Computed properties of Ca2CuAl7 (P4mm)

Ca2CuAl7 was modelled from Ca2AgAl7 (P4mm; itself a constructed crystal) by replacing Ag by Cu.

The geometry is from r2SCAN (500 eV cutoff) under symmetry constraints. Values from PBEsol follow a separate relaxation.

Computing times, on virtual CPUs of a shared AMD EPYC server
Method | k-points | One run
r2SCAN | 7×7×3 | 23 s on 1 CPU
PBEsol | 7×7×3 | 19 s on 1 CPU
r2SCAN+SOC | 7×7×3 | 60 s on 1 CPU
HSE06 | 7×7×3 | 39 s on 4 CPUs
One run is the wall time to compute the 10-atom cell from scratch, at fixed geometry with those k-points, plus any analysis of its bands, orbitals and charges, which differs between methods.

The resistivity is only the part that phonons cause in a perfect, ordered crystal, by the Boltzmann equation with harmonic phonons and no thermal expansion. In tests, half of 74 compounds measured 1.1 to 2 times r2SCAN's value, or 1.2 to 2.1 times PBEsol's, in part from their defects. A quarter measured more, carbides often several times as much, and a few about a third less than was computed. The mean over directions is the inverse of the mean conductivity, and is near a polycrystal's value.

data_Ca2CuAl7
_symmetry_space_group_name_H-M 'P4mm'
_symmetry_Int_Tables_number 99
_cell_length_a 4.173
_cell_length_b 4.173
_cell_length_c 11.363
_cell_angle_alpha 90
_cell_angle_beta 90
_cell_angle_gamma 90
loop_
_atom_site_label
_atom_site_fract_x
_atom_site_fract_y
_atom_site_fract_z
Al1 0 0 0.5942
Al2 0.5 0.5 0.1124
Al3 0.5 0.5 0.8867
Al4 0 0.5 0.2595
Al5 0 0.5 0.7426
Ca1 0 0 0.0023
Ca2 0.5 0.5 0.4908
Cu1 0 0 0.381

Property | Method and value
Formation energy (eV/atom) | r2SCAN gives −0.293, PBEsol gives −0.255
Volume per atom (Å³) | r2SCAN gives 19.79, PBEsol gives 19.50
Resistivity from phonons at 300 K (mean over directions), in μΩ cm | r2SCAN gives 13.2, PBEsol gives 13.0
Bulk modulus (GPa) | PBEsol gives 68

It has no band gap in r2SCAN. It has none in HSE06 either.

At 0 K, r2SCAN finds no imaginary vibration in a supercell of 180 atoms.